Relaxed crystal structures

Cu2HfAl (Fm-3m), relaxed in PBEsol:
{"group": "Fm-3m", "cell": {"a": 6.137}, "sites": [["Hf", "4a", 0, 0, 0], ["Al", "4b", 0.5, 0.5, 0.5], ["Cu", "8c", 0.25, 0.25, 0.25]]}

HfZn2Al (P4/mmm), relaxed in PBEsol:
{"group": "P4/mmm", "cell": {"a": 3.98, "c": 4.008}, "sites": [["Hf", "1a", 0, 0, 0], ["Al", "1c", 0.5, 0.5, 0], ["Zn", "2e", 0, 0.5, 0.5]]}

HfZnGa2 (P4/mmm), relaxed in PBEsol:
{"group": "P4/mmm", "cell": {"a": 4.018, "c": 3.944}, "sites": [["Hf", "1a", 0, 0, 0], ["Zn", "1c", 0.5, 0.5, 0], ["Ga", "2e", 0, 0.5, 0.5]]}

HfBeGa2 (P4/mmm), relaxed in PBEsol:
{"group": "P4/mmm", "cell": {"a": 3.865, "c": 3.925}, "sites": [["Hf", "1a", 0, 0, 0], ["Be", "1c", 0.5, 0.5, 0], ["Ga", "2e", 0, 0.5, 0.5]]}

HfBeGa2 (P4/mmm), relaxed in r2SCAN:
{"group": "P4/mmm", "cell": {"a": 3.887, "c": 3.94}, "sites": [["Hf", "1a", 0, 0, 0], ["Be", "1c", 0.5, 0.5, 0], ["Ga", "2e", 0, 0.5, 0.5]]}

HfCuSi2 (P4/nmm), relaxed in PBEsol:
{"group": "P4/nmm", "origin": 2, "cell": {"a": 3.653, "c": 8.87}, "sites": [["Hf", "2c", 0.25, 0.25, 0.2345], ["Cu", "2b", 0.75, 0.25, 0.5], ["Si", "2a", 0.75, 0.25, 0], ["Si", "2c", 0.25, 0.25, 0.6738]]}
